Relaxed structures from a DFT study of a Ge dangling bond (backed by three O) near the interface of GeO2 on Ge(001)

They can include metastable forms and reference structures, such as a clean host or a free molecule. Learned potentials proposed many of the starting structures, and made any amorphous part.

A reaction's end (Ge124H8O63), relaxed in r2SCAN:
195
Lattice="11.3532 0 0 0 11.3532 0 0.4811 -0.3806 28.5721" pbc="T T T"
O 1.427 0.806 0.05
O 4.977 4.833 0.111
H 4.334 9.346 0.079
O 5.772 0.585 0.549
O 3.155 2.81 0.827
O 8.572 8.197 0.802
H 11.146 5.426 1.016
Ge 7.194 1.372 1.297
Ge 2.028 7.446 1.277
Ge 9.753 9.442 1.323
Ge 2.013 1.613 1.495
Ge 4.264 4.023 1.518
Ge 10.181 4.354 1.517
Ge 3.862 9.182 1.505
Ge 7.437 7.096 1.678
Ge 8.591 11.183 2.634
Ge 0.178 2.733 2.741
Ge 2.93 5.635 2.744
Ge 0.195 8.389 2.668
Ge 5.907 2.783 2.833
Ge 3.078 11.168 2.779
Ge 5.73 8.352 2.87
Ge 8.744 5.58 3.03
Ge 10.064 1.252 4.081
Ge 4.511 1.255 4.198
Ge 1.544 4.187 4.189
Ge 1.518 9.864 4.174
Ge 7.188 9.858 4.176
Ge 7.259 4.156 4.32
Ge 4.388 6.899 4.28
Ge 10.218 7.033 4.273
Ge 3.019 2.724 5.542
Ge 8.708 2.677 5.604
Ge 2.959 8.408 5.596
Ge 8.679 8.452 5.571
Ge 0.104 11.251 5.596
Ge 5.811 5.538 5.712
Ge 0.201 5.57 5.691
Ge 5.871 11.247 5.684
Ge 1.566 1.328 6.971
Ge 10.101 4.128 7.035
Ge 7.269 7.021 7.011
Ge 4.402 9.814 7.026
Ge 7.297 1.304 7.077
Ge 4.396 4.098 7.074
Ge 1.605 6.991 7.085
Ge 10.065 9.839 7.052
Ge 2.976 -0.097 8.399
Ge 0.181 2.726 8.446
Ge 8.668 5.576 8.412
Ge 5.842 8.411 8.448
Ge 8.684 -0.107 8.509
Ge 5.849 2.708 8.47
Ge 3.012 5.557 8.494
Ge 0.145 8.404 8.454
Ge 7.264 4.174 9.845
Ge 1.589 9.83 9.836
Ge 4.392 1.293 9.851
Ge 10.131 1.316 9.893
Ge 1.577 4.134 9.9
Ge 4.452 6.983 9.889
Ge 10.072 6.973 9.864
Ge 7.239 9.825 9.902
Ge 0.201 -0.13 11.283
Ge 5.774 -0.118 11.287
Ge 3.018 2.714 11.308
Ge 8.704 2.788 11.251
Ge 5.852 5.548 11.303
Ge 11.493 5.563 11.284
Ge 3.02 8.435 11.264
Ge 8.663 8.388 11.302
Ge 7.2 1.395 12.576
Ge 1.587 7.006 12.639
Ge 1.629 1.253 12.725
Ge 4.422 4.151 12.739
Ge 10.103 4.16 12.748
Ge 7.239 6.969 12.732
Ge 10.129 9.806 12.683
Ge 4.383 9.832 12.774
Ge 8.625 -0.037 13.883
Ge 5.852 2.724 14.149
Ge 11.571 2.684 14.085
Ge 2.966 5.603 14.086
Ge 11.584 8.384 14.129
Ge 8.684 5.604 14.167
Ge 5.785 8.367 14.151
Ge 2.995 -0.119 14.28
Ge 7.319 9.861 15.314
Ge 10.064 1.242 15.366
Ge 1.63 4.117 15.493
Ge 7.261 4.17 15.568
Ge 4.276 7.018 15.618
Ge 10.186 6.964 15.573
Ge 4.526 1.263 15.657
Ge 1.559 9.772 15.728
Ge 9.171 8.948 16.575
Ge 10.895 10.768 16.724
Ge 8.946 2.877 16.774
Ge 3.339 3.036 16.917
Ge 11.358 5.259 16.897
Ge 5.643 5.463 16.887
Ge 6.032 11.125 16.903
O 10.103 4.084 17.311
Ge 2.955 8.394 17.28
O 4.5 4.25 17.524
H 6.917 0.617 17.816
H 0.587 5.61 18.246
O 6.375 6.453 18.18
O 8.408 8.836 18.186
O 10.817 0.168 18.347
O 8.463 2.154 18.324
O 2.524 2.475 18.39
Ge 4.701 9.726 18.389
O 2.102 7.408 18.566
O 3.948 11.093 19.237
O 10.681 7.487 19.333
O 6.76 3.925 19.551
O 5.508 8.755 19.649
O 1.124 9.721 19.644
Ge 9.208 8.404 19.675
Ge 8.261 3.028 19.814
Ge 6.363 7.232 19.752
Ge 0.968 7.985 19.785
Ge 11.107 10.786 19.897
Ge 2.627 2.98 20.058
O 9.656 4.005 20.168
O 3.859 4.195 20.274
O 1.143 3.782 20.475
O 7.966 7.477 20.457
O 9.744 9.85 20.515
Ge 5.521 4.419 20.71
Ge 3.981 0.238 20.898
O 5.655 6.145 20.944
O 11.576 0.712 20.952
O 2.908 1.596 21.081
O 8.052 1.917 21.143
O 5.621 0.682 21.314
Ge 10.973 3.891 21.309
O 1.26 7.573 21.459
O 3.494 10.239 21.878
Ge 6.581 1.911 22.091
O 10.889 5.42 22.104
O 5.877 3.517 22.167
Ge 11.278 1.074 22.635
O 10.706 2.72 22.57
O 5.687 8.436 22.575
Ge 0.429 6.738 22.77
O 10.104 -0.062 23.191
Ge 4.414 9.515 23.166
O 10.45 7.596 23.575
O 1.306 0.962 23.704
O 7.002 1.523 23.721
O 3.452 2.775 23.71
O 7.711 6.451 23.685
Ge 6.12 7.202 23.769
O 1.705 6.266 23.878
O 4.678 6.163 23.955
H 3.941 3.509 24.101
O 3.22 8.642 24.094
O 5.02 10.847 24.127
Ge 3.188 6.953 24.54
O 7.924 10.325 24.538
Ge 6.575 0.088 24.612
Ge 2.093 2.212 24.643
Ge 9.249 6.76 24.577
Ge 9.517 -0.295 24.828
O 0.981 3.538 24.868
O 10.076 5.29 25.048
O 6.037 8.249 25.186
H 9.431 0.992 25.616
O 10.461 9.795 25.556
Ge 11.239 4.344 25.95
O 8.745 7.625 26.027
O 2.681 1.52 26.137
O 6.488 0.663 26.263
O 3.091 6.715 26.272
Ge 7.106 8.014 26.535
O 1.719 10.116 26.479
O 10.314 3.081 26.742
O 11.785 7.696 26.849
Ge 11.518 9.418 26.866
Ge 2.676 0.072 27.097
H 11.091 1.047 27.052
O 0.875 5.097 27.194
O 6.378 6.63 27.303
O 4.255 10.706 27.323
Ge 1.731 6.635 27.405
O 6.964 9.46 27.509
Ge 5.976 10.929 27.521
H 11.109 0.573 27.621
O 8.086 4.378 27.653
Ge 9.333 3.258 28.195
O 10.82 9.845 28.419
O 8.585 1.682 28.509
Ge 6.918 5.423 28.456

A reaction's end (Ge124H8O63), relaxed in r2SCAN:
195
Lattice="11.3532 0 0 0 11.3532 0 0.4811 -0.3806 28.5721" pbc="T T T"
O 5.003 4.844 0.1
H 4.368 9.263 0.063
O 5.789 0.58 0.587
O 3.196 2.856 0.808
O 8.533 8.188 0.771
H 11.127 5.456 1.025
Ge 7.214 1.367 1.322
Ge 2.026 7.439 1.282
Ge 9.711 9.429 1.291
H 0.105 11.322 1.343
Ge 2.001 1.693 1.427
Ge 4.3 4.051 1.519
Ge 10.183 4.37 1.537
Ge 3.862 9.17 1.484
Ge 7.423 7.086 1.677
H 0.178 11.215 2.08
Ge 0.175 8.38 2.65
Ge 3.06 11.19 2.697
Ge 8.589 11.171 2.651
Ge 0.195 2.772 2.761
Ge 5.924 2.796 2.837
Ge 2.946 5.643 2.753
Ge 5.722 8.353 2.87
Ge 8.736 5.588 3.04
Ge 10.064 1.27 4.08
Ge 1.526 9.869 4.14
Ge 4.493 1.259 4.158
Ge 1.557 4.209 4.205
Ge 7.179 9.856 4.181
Ge 7.261 4.164 4.335
Ge 4.391 6.908 4.292
Ge 10.213 7.04 4.275
Ge 3.024 2.726 5.537
Ge 8.71 2.685 5.612
Ge 2.957 8.422 5.59
Ge 8.676 8.457 5.575
Ge 0.112 11.255 5.578
Ge 5.812 5.544 5.722
Ge 0.202 5.585 5.697
Ge 5.851 11.257 5.666
Ge 1.568 1.33 6.965
Ge 10.105 4.136 7.04
Ge 7.272 7.026 7.018
Ge 4.399 9.823 7.024
Ge 10.07 9.849 7.043
Ge 7.286 1.306 7.067
Ge 4.395 4.099 7.075
Ge 1.605 7.006 7.086
Ge 2.975 -0.091 8.399
Ge 0.184 2.728 8.444
Ge 8.67 5.58 8.416
Ge 5.841 8.418 8.447
Ge 8.68 -0.103 8.499
Ge 5.848 2.711 8.471
Ge 3.01 5.562 8.491
Ge 0.142 8.414 8.455
Ge 7.265 4.176 9.845
Ge 1.589 9.836 9.837
Ge 4.391 1.296 9.852
Ge 10.128 1.319 9.887
Ge 1.578 4.137 9.899
Ge 4.451 6.987 9.887
Ge 10.073 6.979 9.866
Ge 7.24 9.829 9.901
Ge 8.705 2.788 11.249
Ge 0.198 -0.126 11.281
Ge 5.774 -0.117 11.287
Ge 3.018 2.717 11.309
Ge 5.851 5.55 11.3
Ge 11.493 5.565 11.284
Ge 3.019 8.437 11.263
Ge 8.662 8.392 11.303
Ge 7.201 1.394 12.575
Ge 1.588 7.007 12.64
Ge 1.627 1.256 12.724
Ge 4.425 4.152 12.741
Ge 10.103 4.159 12.747
Ge 7.236 6.97 12.732
Ge 10.131 9.808 12.684
Ge 4.383 9.832 12.774
Ge 8.625 -0.036 13.884
Ge 5.854 2.722 14.149
Ge 11.569 2.684 14.086
Ge 2.966 5.602 14.086
Ge 11.585 8.384 14.129
Ge 8.68 5.601 14.165
Ge 5.782 8.366 14.153
Ge 2.994 -0.118 14.279
Ge 7.32 9.858 15.312
Ge 10.063 1.241 15.369
Ge 1.631 4.115 15.493
Ge 7.264 4.165 15.572
Ge 4.273 7.015 15.623
Ge 10.185 6.959 15.567
Ge 4.527 1.262 15.657
Ge 1.56 9.772 15.732
Ge 9.168 8.938 16.573
Ge 10.888 10.759 16.721
Ge 8.953 2.876 16.784
Ge 3.339 3.033 16.919
Ge 11.361 5.261 16.895
Ge 5.64 5.455 16.887
Ge 6.036 11.125 16.901
O 10.116 4.079 17.323
Ge 2.958 8.398 17.288
O 4.49 4.252 17.534
H 6.922 0.619 17.812
H 0.593 5.635 18.236
O 6.387 6.437 18.176
O 8.409 8.818 18.186
O 10.789 0.154 18.343
O 8.469 2.15 18.334
O 2.522 2.46 18.385
Ge 4.717 9.716 18.388
O 2.105 7.439 18.594
O 3.966 11.078 19.242
O 10.691 7.496 19.35
O 6.738 3.895 19.555
O 5.519 8.74 19.647
Ge 6.362 7.211 19.749
Ge 9.202 8.389 19.68
O 1.107 9.753 19.691
Ge 8.249 3.019 19.824
Ge 0.97 8.014 19.812
Ge 11.063 10.795 19.905
Ge 2.606 2.947 20.06
O 9.627 4.02 20.179
O 3.847 4.147 20.303
O 1.121 3.759 20.451
O 7.966 7.448 20.456
O 9.713 9.843 20.524
Ge 5.509 4.398 20.719
Ge 3.974 0.22 20.905
O 11.462 0.753 20.946
O 5.635 6.127 20.931
O 2.845 1.535 21.057
O 8.049 1.908 21.157
O 5.599 0.706 21.328
Ge 10.961 3.906 21.299
O 1.27 7.602 21.485
O 3.517 10.211 21.885
Ge 6.581 1.911 22.113
O 10.904 5.445 22.076
O 5.894 3.525 22.188
Ge 11.206 1.107 22.637
O 10.692 2.771 22.591
O 5.71 8.406 22.588
Ge 0.45 6.736 22.782
O 10.005 0.021 23.228
Ge 4.438 9.491 23.174
O 3.383 2.822 23.561
O 10.475 7.565 23.619
O 1.256 0.959 23.672
O 6.997 1.516 23.744
O 7.732 6.428 23.725
Ge 6.141 7.182 23.794
O 1.73 6.243 23.875
H 3.912 3.522 23.962
O 4.699 6.144 23.977
O 3.242 8.624 24.108
O 5.037 10.823 24.138
Ge 2.098 2.207 24.564
Ge 9.27 6.735 24.617
Ge 3.205 6.934 24.551
O 7.934 10.346 24.65
Ge 6.57 0.093 24.652
Ge 9.534 -0.277 24.892
O 1.005 3.525 24.893
O 10.067 5.252 25.112
O 6.056 8.247 25.196
O 10.552 9.799 25.488
H 9.521 0.959 25.766
O 2.84 1.452 25.952
Ge 11.254 4.301 25.985
O 8.776 7.66 26.037
O 6.417 0.681 26.295
O 3.098 6.702 26.283
Ge 7.129 8.03 26.545
O 1.729 10.128 26.565
O 10.386 3.003 26.795
O 11.798 7.694 26.876
Ge 11.516 9.412 26.864
Ge 2.671 0.14 27.074
O 0.882 5.085 27.215
O 6.429 6.615 27.283
Ge 1.742 6.62 27.42
O 6.935 9.469 27.522
O 4.208 10.767 27.488
Ge 5.947 10.942 27.564
O 8.123 4.344 27.655
Ge 9.366 3.225 28.217
Ge 6.957 5.408 28.441
O 10.717 9.861 28.361
O 1.802 0.742 28.468
O 8.623 1.647 28.53

A reaction's end (Ge124H8O63), relaxed in r2SCAN:
195
Lattice="11.3532 0 0 0 11.3532 0 0.4811 -0.3806 28.5721" pbc="T T T"
O 1.428 0.798 0.056
O 4.972 4.836 0.111
H 4.326 9.354 0.079
O 5.769 0.589 0.547
O 3.15 2.812 0.826
O 8.568 8.201 0.801
H 11.143 5.432 1.018
Ge 7.191 1.374 1.297
Ge 2.025 7.449 1.277
Ge 9.748 9.447 1.321
Ge 2.01 1.614 1.497
Ge 4.26 4.025 1.518
Ge 10.178 4.358 1.516
Ge 3.859 9.185 1.506
Ge 7.434 7.098 1.677
Ge 8.588 11.186 2.634
Ge 0.175 2.736 2.74
Ge 2.927 5.637 2.745
Ge 0.192 8.393 2.666
Ge 5.905 2.785 2.832
Ge 3.076 11.171 2.783
Ge 5.727 8.355 2.869
Ge 8.741 5.583 3.029
Ge 10.062 1.255 4.08
Ge 4.511 1.258 4.199
Ge 1.541 4.189 4.188
Ge 1.515 9.866 4.175
Ge 7.186 9.859 4.175
Ge 7.257 4.158 4.319
Ge 4.386 6.901 4.28
Ge 10.216 7.037 4.271
Ge 3.018 2.726 5.542
Ge 8.706 2.679 5.603
Ge 2.957 8.41 5.596
Ge 8.677 8.453 5.571
Ge 0.101 11.253 5.596
Ge 5.809 5.54 5.712
Ge 0.199 5.573 5.69
Ge 5.87 11.249 5.685
Ge 1.564 1.33 6.971
Ge 10.099 4.13 7.034
Ge 7.268 7.023 7.011
Ge 4.4 9.815 7.025
Ge 7.296 1.305 7.078
Ge 4.394 4.1 7.074
Ge 1.604 6.993 7.085
Ge 10.063 9.841 7.052
Ge 2.974 -0.095 8.399
Ge 0.179 2.728 8.445
Ge 8.667 5.578 8.411
Ge 5.84 8.413 8.448
Ge 8.683 -0.105 8.51
Ge 5.847 2.709 8.47
Ge 3.01 5.559 8.494
Ge 0.143 8.406 8.454
Ge 7.262 4.176 9.845
Ge 1.587 9.832 9.836
Ge 4.39 1.295 9.851
Ge 10.13 1.318 9.893
Ge 1.576 4.136 9.9
Ge 4.45 6.985 9.889
Ge 10.07 6.975 9.864
Ge 7.237 9.827 9.902
Ge 0.2 -0.128 11.283
Ge 5.772 -0.116 11.287
Ge 3.016 2.715 11.307
Ge 8.703 2.789 11.251
Ge 5.851 5.549 11.303
Ge 11.491 5.565 11.284
Ge 3.018 8.437 11.264
Ge 8.661 8.39 11.301
Ge 7.199 1.397 12.576
Ge 1.585 7.008 12.639
Ge 1.628 1.255 12.725
Ge 4.421 4.153 12.739
Ge 10.102 4.161 12.748
Ge 7.238 6.971 12.732
Ge 10.128 9.808 12.683
Ge 4.382 9.834 12.774
Ge 8.624 -0.035 13.883
Ge 5.85 2.726 14.149
Ge 11.569 2.686 14.085
Ge 2.964 5.604 14.085
Ge 11.582 8.386 14.129
Ge 8.682 5.606 14.167
Ge 5.784 8.369 14.15
Ge 2.994 -0.117 14.28
Ge 7.317 9.862 15.314
Ge 10.062 1.244 15.366
Ge 1.628 4.119 15.493
Ge 7.259 4.172 15.568
Ge 4.274 7.02 15.618
Ge 10.184 6.965 15.573
Ge 4.524 1.264 15.657
Ge 1.557 9.774 15.728
Ge 9.17 8.949 16.575
Ge 10.892 10.77 16.724
Ge 8.944 2.878 16.774
Ge 3.337 3.037 16.917
Ge 11.356 5.26 16.898
Ge 5.641 5.465 16.888
Ge 6.03 11.127 16.903
O 10.101 4.085 17.312
Ge 2.953 8.396 17.28
O 4.497 4.252 17.524
H 6.916 0.619 17.816
H 0.586 5.611 18.246
O 6.371 6.455 18.181
O 8.405 8.837 18.185
O 10.814 0.169 18.347
O 8.459 2.156 18.324
O 2.523 2.476 18.39
Ge 4.699 9.728 18.389
O 2.1 7.409 18.566
O 3.945 11.095 19.236
O 10.678 7.487 19.331
O 6.755 3.927 19.552
O 5.506 8.758 19.65
O 1.121 9.721 19.642
Ge 9.206 8.405 19.674
Ge 8.256 3.031 19.814
Ge 6.36 7.234 19.753
Ge 0.965 7.985 19.784
Ge 11.104 10.787 19.897
Ge 2.624 2.983 20.057
O 9.652 4.007 20.168
O 3.855 4.198 20.275
O 1.139 3.784 20.471
O 7.963 7.478 20.457
O 9.742 9.851 20.514
Ge 5.517 4.421 20.711
Ge 3.978 0.241 20.898
O 5.652 6.147 20.946
O 11.575 0.711 20.952
O 2.905 1.599 21.081
O 8.049 1.92 21.143
O 5.618 0.684 21.313
Ge 10.969 3.892 21.308
O 1.256 7.574 21.459
O 3.489 10.243 21.878
Ge 6.577 1.913 22.091
O 10.886 5.42 22.104
O 5.872 3.518 22.168
Ge 11.273 1.074 22.635
O 10.705 2.721 22.569
O 5.681 8.438 22.575
Ge 0.422 6.74 22.769
O 10.097 -0.061 23.187
Ge 4.409 9.518 23.166
O 10.441 7.598 23.57
O 1.298 0.961 23.708
O 7 1.524 23.72
O 3.447 2.771 23.714
O 7.703 6.452 23.686
Ge 6.113 7.203 23.77
O 1.697 6.271 23.881
O 4.67 6.166 23.956
H 3.934 3.508 24.102
O 3.214 8.647 24.093
O 5.017 10.851 24.125
Ge 3.18 6.959 24.541
O 7.92 10.323 24.536
Ge 6.573 0.089 24.611
Ge 2.086 2.212 24.646
Ge 9.242 6.763 24.575
Ge 9.513 -0.298 24.825
O 0.976 3.54 24.867
O 10.073 5.294 25.047
O 6.031 8.252 25.186
O 10.463 9.793 25.549
H 9.429 0.987 25.617
Ge 11.235 4.348 25.949
O 8.74 7.629 26.025
O 2.668 1.52 26.142
O 6.489 0.664 26.263
O 3.084 6.722 26.273
Ge 7.101 8.016 26.534
O 1.717 10.111 26.484
O 10.309 3.085 26.741
O 11.775 7.697 26.857
Ge 11.511 9.42 26.866
H 11.105 1.052 27.037
Ge 2.673 0.07 27.099
O 0.872 5.098 27.193
O 6.374 6.629 27.3
O 4.254 10.707 27.315
Ge 1.726 6.637 27.407
O 6.959 9.46 27.51
Ge 5.973 10.931 27.52
H 11.123 0.582 27.61
O 8.08 4.377 27.654
Ge 9.33 3.261 28.195
O 10.806 9.854 28.414
O 8.587 1.682 28.511
Ge 6.914 5.425 28.455

A reaction's end (Ge124H8O63), relaxed in r2SCAN:
195
Lattice="11.3532 0 0 0 11.3532 0 0.4811 -0.3806 28.5721" pbc="T T T"
O 5.008 4.826 0.112
H 4.357 9.278 0.061
O 5.788 0.569 0.585
O 3.163 2.825 0.822
O 8.577 8.226 0.788
H 11.146 5.424 1.018
Ge 7.211 1.366 1.313
Ge 2.032 7.434 1.28
Ge 9.761 9.471 1.309
Ge 1.971 1.648 1.441
Ge 4.281 4.026 1.517
Ge 10.183 4.356 1.532
Ge 3.865 9.165 1.486
Ge 7.452 7.109 1.66
Ge 8.604 11.187 2.648
Ge 2.943 5.633 2.747
Ge 0.196 8.394 2.653
Ge 3.055 11.176 2.705
Ge 0.182 2.747 2.758
Ge 5.918 2.786 2.832
Ge 5.736 8.353 2.86
Ge 8.744 5.593 3.026
Ge 10.071 1.259 4.089
Ge 1.524 9.876 4.148
Ge 4.491 1.253 4.159
Ge 1.554 4.196 4.195
Ge 7.189 9.858 4.172
Ge 7.262 4.166 4.318
Ge 4.397 6.904 4.278
Ge 10.219 7.044 4.266
Ge 3.023 2.723 5.535
Ge 8.71 2.686 5.603
Ge 2.962 8.419 5.581
Ge 8.68 8.456 5.57
Ge 0.114 11.252 5.59
Ge 5.814 5.542 5.714
Ge 0.203 5.581 5.687
Ge 5.855 11.253 5.661
Ge 1.571 1.33 6.969
Ge 10.104 4.135 7.033
Ge 7.273 7.024 7.012
Ge 4.402 9.819 7.019
Ge 10.069 9.843 7.047
Ge 7.288 1.307 7.061
Ge 4.398 4.099 7.069
Ge 1.609 7.002 7.077
Ge 2.979 -0.094 8.398
Ge 0.184 2.729 8.442
Ge 8.671 5.579 8.412
Ge 5.842 8.415 8.444
Ge 8.68 -0.103 8.497
Ge 5.849 2.709 8.467
Ge 3.012 5.561 8.486
Ge 0.146 8.408 8.451
Ge 4.393 1.295 9.85
Ge 7.265 4.175 9.842
Ge 1.59 9.833 9.834
Ge 10.128 1.319 9.885
Ge 1.579 4.138 9.896
Ge 4.452 6.986 9.884
Ge 10.074 6.976 9.863
Ge 7.24 9.829 9.898
Ge 8.704 2.788 11.248
Ge 0.199 -0.128 11.278
Ge 5.775 -0.117 11.286
Ge 3.018 2.716 11.306
Ge 5.852 5.549 11.298
Ge 11.493 5.564 11.284
Ge 3.019 8.436 11.262
Ge 8.663 8.391 11.3
Ge 7.201 1.395 12.576
Ge 1.588 7.007 12.639
Ge 1.627 1.255 12.722
Ge 4.424 4.152 12.739
Ge 10.102 4.159 12.746
Ge 7.237 6.97 12.729
Ge 10.13 9.809 12.682
Ge 4.383 9.832 12.773
Ge 8.626 -0.036 13.884
Ge 5.852 2.722 14.149
Ge 11.569 2.683 14.085
Ge 2.966 5.602 14.086
Ge 11.584 8.385 14.128
Ge 8.68 5.602 14.164
Ge 5.783 8.366 14.151
Ge 2.993 -0.118 14.279
Ge 7.319 9.859 15.312
Ge 10.063 1.242 15.37
Ge 1.629 4.115 15.492
Ge 7.261 4.167 15.57
Ge 4.273 7.016 15.622
Ge 10.183 6.961 15.568
Ge 4.524 1.262 15.658
Ge 1.557 9.772 15.731
Ge 9.168 8.942 16.575
Ge 10.889 10.763 16.727
Ge 8.948 2.878 16.782
Ge 3.335 3.034 16.921
Ge 11.358 5.26 16.895
Ge 5.639 5.457 16.888
Ge 6.033 11.124 16.901
O 10.108 4.082 17.32
Ge 2.954 8.396 17.287
O 4.491 4.251 17.531
H 6.919 0.617 17.812
H 0.592 5.626 18.237
O 6.381 6.437 18.182
O 8.405 8.824 18.186
O 8.462 2.152 18.331
O 10.798 0.158 18.351
O 2.517 2.472 18.39
Ge 4.71 9.719 18.389
O 2.102 7.428 18.587
O 3.96 11.084 19.241
O 10.684 7.493 19.34
O 6.744 3.903 19.562
O 5.512 8.743 19.647
Ge 9.201 8.393 19.678
O 1.111 9.74 19.68
Ge 8.251 3.019 19.824
Ge 6.36 7.216 19.752
Ge 0.965 8.002 19.805
Ge 11.076 10.789 19.909
Ge 2.611 2.961 20.064
O 9.637 4.008 20.177
O 3.853 4.162 20.297
O 1.128 3.769 20.471
O 7.964 7.457 20.457
O 9.72 9.843 20.524
Ge 5.513 4.405 20.726
Ge 3.973 0.226 20.903
O 5.643 6.134 20.943
O 11.497 0.732 20.962
O 2.862 1.555 21.065
O 8.049 1.906 21.155
O 5.604 0.696 21.327
Ge 10.961 3.897 21.31
O 1.255 7.588 21.479
O 3.503 10.223 21.884
Ge 6.58 1.907 22.109
O 10.888 5.431 22.095
O 5.891 3.52 22.19
Ge 11.228 1.092 22.65
O 10.688 2.748 22.59
O 5.7 8.427 22.581
Ge 0.431 6.734 22.782
O 10.042 -0.013 23.239
Ge 4.423 9.501 23.173
O 3.393 2.832 23.594
O 10.456 7.57 23.614
O 1.274 0.967 23.692
O 6.993 1.517 23.742
O 7.713 6.43 23.71
Ge 6.125 7.19 23.776
O 1.708 6.254 23.883
H 3.986 3.444 24.048
O 4.682 6.155 23.95
O 3.227 8.63 24.101
O 5.021 10.832 24.141
Ge 3.193 6.938 24.542
Ge 6.561 0.093 24.649
Ge 2.099 2.224 24.587
Ge 9.25 6.735 24.609
O 7.923 10.347 24.63
Ge 9.523 -0.281 24.894
O 0.988 3.537 24.879
O 10.049 5.253 25.102
O 6.035 8.244 25.187
H 5.755 3.768 25.355
O 10.486 9.783 25.551
H 9.503 0.972 25.743
O 2.811 1.516 26.02
H 5.331 3.63 25.951
Ge 11.243 4.311 25.975
O 8.747 7.636 26.039
O 6.416 0.674 26.294
O 3.094 6.708 26.276
Ge 7.103 8.018 26.539
O 1.706 10.184 26.477
O 10.382 3.01 26.789
O 0.456 7.726 26.9
Ge 11.529 9.445 26.883
Ge 2.658 0.15 27.081
O 0.866 5.104 27.204
O 6.397 6.61 27.288
Ge 1.741 6.63 27.417
O 6.92 9.459 27.515
O 4.197 10.767 27.474
Ge 5.938 10.934 27.56
O 8.124 4.355 27.653
Ge 9.36 3.226 28.211
Ge 6.952 5.411 28.442
O 10.809 9.916 28.413
O 1.778 0.653 28.507
O 8.604 1.653 28.514
